Relaxed structures from a DFT study of S on As's site next to Si on As's site in GaAs (F-43m)

They can include metastable forms, forms that only their symmetry keeps from distorting, and reference structures, such as a clean host or a free molecule. Many lattices were held, and may come from another functional. Learned potentials proposed many of the starting structures, and made any amorphous part.

A supercell with the defect (30 As, 32 Ga, 1 S and 1 Si atoms), relaxed in HSE06:
64
Lattice="0 0 -11.3358 11.3362 0 0 0 -11.3362 0" pbc="T T T"
Ga 2.83 -8.508 -11.33
Ga 0.013 -5.676 -11.317
Ga 8.485 -2.811 -11.319
Ga 5.661 0 -11.332
As 1.404 -9.917 -9.916
As 7.086 -9.92 -9.919
As 4.251 -7.084 -9.92
As 9.905 -7.082 -9.924
As 7.092 -4.265 -9.928
As 1.421 -4.233 -9.932
As 4.249 -1.429 -9.924
As 9.933 -1.414 -9.927
Ga 2.838 -11.333 -8.512
Ga 0.009 -8.501 -8.499
Ga 5.665 -8.504 -8.502
Ga 2.823 -5.67 -8.509
Ga 8.504 -5.666 -8.495
Ga 5.668 -2.822 -8.51
Ga 11.335 -2.836 -8.502
Ga 8.5 -0.006 -8.505
As 4.251 -9.919 -7.085
As 9.922 -9.923 -7.077
As 1.419 -7.085 -7.084
As 7.087 -7.085 -7.084
As 4.251 -4.25 -7.087
As 9.92 -4.252 -7.084
As 1.418 -1.416 -7.088
As 7.083 -1.416 -7.087
Ga 2.831 -8.504 -5.669
Ga 8.502 -8.496 -5.659
Ga 0.004 -5.669 -5.675
Ga 5.672 -5.67 -5.662
Ga 2.83 -2.829 -5.66
Ga 8.504 -2.824 -5.681
Ga 0.012 -0.004 -5.65
Ga 5.667 0.001 -5.67
As 4.246 -1.401 -4.256
As 1.44 -9.924 -4.245
As 7.087 -9.919 -4.249
As 4.252 -7.084 -4.25
As 9.94 -7.079 -4.233
As 1.396 -4.261 -4.245
As 7.097 -4.232 -4.243
As 9.91 -1.442 -4.244
Ga 8.52 -11.325 -2.837
Ga 0.006 -8.528 -2.828
Ga 5.672 -8.498 -2.833
Ga 2.845 -5.653 -2.837
Ga 8.489 -5.68 -2.843
Ga 0.068 -2.77 -2.809
Ga 5.645 -2.831 -2.841
Ga 2.785 -0.056 -2.791
As 4.247 -9.92 -1.433
As 9.927 -9.926 -1.396
As 1.411 -7.073 -1.432
As 7.096 -7.077 -1.4
S 9.911 -4.27 -1.403
As 4.249 -4.244 -1.406
Si 1.406 -1.416 -1.394
As 7.091 -1.42 -1.44
Ga 8.505 -8.514 -0.006
Ga 5.655 -5.665 -0.009
Ga 2.799 -2.786 -0.048
Ga 0.047 -0.034 -0.033

A supercell with the defect (30 As, 32 Ga, 1 S and 1 Si atoms), relaxed in PBEsol:
64
Lattice="0 0 -11.3358 11.3362 0 0 0 -11.3362 0" pbc="T T T"
Ga 5.66 -11.335 -11.331
Ga 2.829 -8.506 -11.331
Ga 0.01 -5.673 -11.319
Ga 8.486 -2.813 -11.325
As 1.403 -9.917 -9.917
As 7.086 -9.919 -9.919
As 4.251 -7.084 -9.92
As 9.905 -7.083 -9.923
As 7.091 -4.266 -9.928
As 1.423 -4.229 -9.934
As 4.246 -1.429 -9.927
As 9.934 -1.415 -9.929
Ga 2.838 -11.332 -8.513
Ga 0.008 -8.502 -8.497
Ga 5.665 -8.503 -8.502
Ga 2.822 -5.67 -8.51
Ga 8.504 -5.665 -8.495
Ga 5.667 -2.82 -8.512
Ga 11.334 -2.837 -8.502
Ga 8.5 -0.007 -8.506
As 4.251 -9.919 -7.085
As 9.922 -9.926 -7.075
As 1.419 -7.085 -7.083
As 7.087 -7.085 -7.084
As 9.921 -4.252 -7.083
As 4.251 -4.249 -7.087
As 1.418 -1.416 -7.089
As 7.082 -1.416 -7.088
Ga 5.668 -11.334 -5.671
Ga 2.831 -8.503 -5.669
Ga 8.502 -8.495 -5.658
Ga 0.005 -5.67 -5.674
Ga 5.674 -5.67 -5.661
Ga 2.828 -2.829 -5.66
Ga 8.504 -2.822 -5.682
Ga 0.014 -0.007 -5.647
As 4.243 -1.398 -4.258
As 1.443 -9.926 -4.243
As 7.087 -9.919 -4.249
As 4.252 -7.085 -4.25
As 9.943 -7.081 -4.23
As 1.394 -4.26 -4.243
As 7.097 -4.229 -4.243
As 9.913 -1.445 -4.241
Ga 8.521 -11.325 -2.838
Ga 0.006 -8.531 -2.826
Ga 5.673 -8.496 -2.833
Ga 2.846 -5.651 -2.838
Ga 8.493 -5.676 -2.84
Ga 0.064 -2.777 -2.799
Ga 5.643 -2.828 -2.844
Ga 2.784 -0.06 -2.79
As 4.243 -9.921 -1.435
As 9.93 -9.931 -1.393
As 1.411 -7.072 -1.434
As 7.097 -7.076 -1.399
S 9.914 -4.271 -1.401
As 4.248 -4.241 -1.406
Si 1.404 -1.416 -1.395
As 7.088 -1.418 -1.443
Ga 2.797 -2.784 -0.052
Ga 8.505 -8.515 -0.007
Ga 5.655 -5.664 -0.01
Ga 0.049 -0.037 -0.03

A supercell with the defect (30 As, 32 Ga, 1 S and 1 Si atoms), relaxed in RPBE:
64
Lattice="0 0 -11.3358 11.3362 0 0 0 -11.3362 0" pbc="T T T"
Ga 5.66 -11.334 -11.334
Ga 2.829 -8.506 -11.332
Ga 0.011 -5.673 -11.319
Ga 8.487 -2.811 -11.326
As 1.402 -9.917 -9.918
As 7.086 -9.92 -9.919
As 4.251 -7.085 -9.92
As 9.905 -7.082 -9.923
As 7.093 -4.265 -9.929
As 1.425 -4.228 -9.934
As 4.247 -1.43 -9.929
As 9.936 -1.414 -9.929
Ga 2.838 -11.332 -8.515
Ga 0.005 -8.502 -8.497
Ga 5.665 -8.503 -8.503
Ga 2.822 -5.669 -8.51
Ga 8.503 -5.665 -8.494
Ga 5.667 -2.822 -8.513
Ga 11.334 -2.837 -8.503
Ga 8.501 -0.006 -8.507
As 4.251 -9.919 -7.086
As 9.922 -9.927 -7.073
As 1.419 -7.086 -7.083
As 7.087 -7.086 -7.084
As 9.921 -4.252 -7.083
As 4.252 -4.25 -7.087
As 1.418 -1.416 -7.089
As 7.082 -1.416 -7.089
Ga 5.668 -11.334 -5.67
Ga 2.831 -8.504 -5.668
Ga 8.503 -8.494 -5.657
Ga 0.004 -5.67 -5.674
Ga 5.674 -5.669 -5.661
Ga 2.826 -2.831 -5.66
Ga 8.503 -2.823 -5.683
Ga 0.013 -0.008 -5.645
As 4.241 -1.397 -4.258
As 1.444 -9.928 -4.241
As 7.087 -9.918 -4.248
As 4.252 -7.085 -4.25
As 9.944 -7.081 -4.229
As 1.393 -4.26 -4.241
As 7.097 -4.229 -4.242
As 9.914 -1.448 -4.238
Ga 8.522 -11.324 -2.839
Ga 0.007 -8.533 -2.826
Ga 5.673 -8.496 -2.833
Ga 2.846 -5.651 -2.838
Ga 8.494 -5.674 -2.841
Ga 0.066 -2.775 -2.794
Ga 5.641 -2.828 -2.845
Ga 2.779 -0.065 -2.786
As 4.242 -9.922 -1.438
As 9.93 -9.931 -1.392
As 1.411 -7.072 -1.435
As 7.098 -7.075 -1.399
S 9.915 -4.269 -1.402
As 4.248 -4.24 -1.405
Si 1.403 -1.418 -1.393
As 7.089 -1.418 -1.444
Ga 2.795 -2.78 -0.055
Ga 8.505 -8.514 -0.006
Ga 5.654 -5.663 -0.009
Ga 0.053 -0.039 -0.033

A supercell with the defect (30 As, 32 Ga, 1 S and 1 Si atoms), relaxed in r2SCAN:
64
Lattice="0 0 -11.3358 11.3362 0 0 0 -11.3362 0" pbc="T T T"
Ga 5.659 -11.334 -11.33
Ga 2.831 -8.511 -11.328
Ga 0.016 -5.68 -11.316
Ga 8.482 -2.813 -11.315
As 1.405 -9.917 -9.914
As 7.086 -9.919 -9.919
As 4.251 -7.084 -9.921
As 9.908 -7.084 -9.922
As 7.089 -4.266 -9.924
As 1.422 -4.232 -9.933
As 4.247 -1.428 -9.924
As 9.932 -1.415 -9.926
Ga 2.839 -11.33 -8.513
Ga 0.01 -8.502 -8.495
Ga 5.664 -8.502 -8.503
Ga 2.821 -5.671 -8.511
Ga 8.504 -5.665 -8.493
Ga 5.664 -2.819 -8.511
Ga 11.333 -2.838 -8.504
Ga 8.497 -0.007 -8.507
As 4.251 -9.917 -7.084
As 9.921 -9.925 -7.077
As 1.421 -7.085 -7.082
As 7.088 -7.086 -7.082
As 4.25 -4.251 -7.087
As 9.921 -4.252 -7.082
As 1.418 -1.416 -7.091
As 7.081 -1.415 -7.089
Ga 5.667 -11.333 -5.671
Ga 2.829 -8.504 -5.666
Ga 8.502 -8.497 -5.657
Ga 0.006 -5.668 -5.675
Ga 5.671 -5.671 -5.663
Ga 2.828 -2.827 -5.661
Ga 8.503 -2.82 -5.684
Ga 0.013 -0.005 -5.651
As 4.247 -1.401 -4.258
As 1.438 -9.924 -4.244
As 7.087 -9.919 -4.246
As 4.252 -7.086 -4.249
As 9.942 -7.081 -4.233
As 1.397 -4.259 -4.245
As 7.097 -4.231 -4.245
As 9.912 -1.441 -4.244
Ga 8.521 -11.324 -2.837
Ga 0.008 -8.525 -2.825
Ga 5.67 -8.498 -2.831
Ga 2.846 -5.651 -2.839
Ga 8.486 -5.683 -2.847
Ga 0.068 -2.768 -2.808
Ga 5.648 -2.827 -2.844
Ga 2.785 -0.059 -2.795
As 4.245 -9.923 -1.433
As 9.929 -9.927 -1.396
As 1.416 -7.074 -1.43
As 7.095 -7.078 -1.4
S 9.911 -4.273 -1.403
As 4.251 -4.242 -1.41
Si 1.408 -1.416 -1.395
As 7.091 -1.419 -1.436
Ga 2.8 -2.785 -0.052
Ga 8.507 -8.515 -0.008
Ga 5.652 -5.662 -0.012
Ga 0.049 -0.035 -0.031
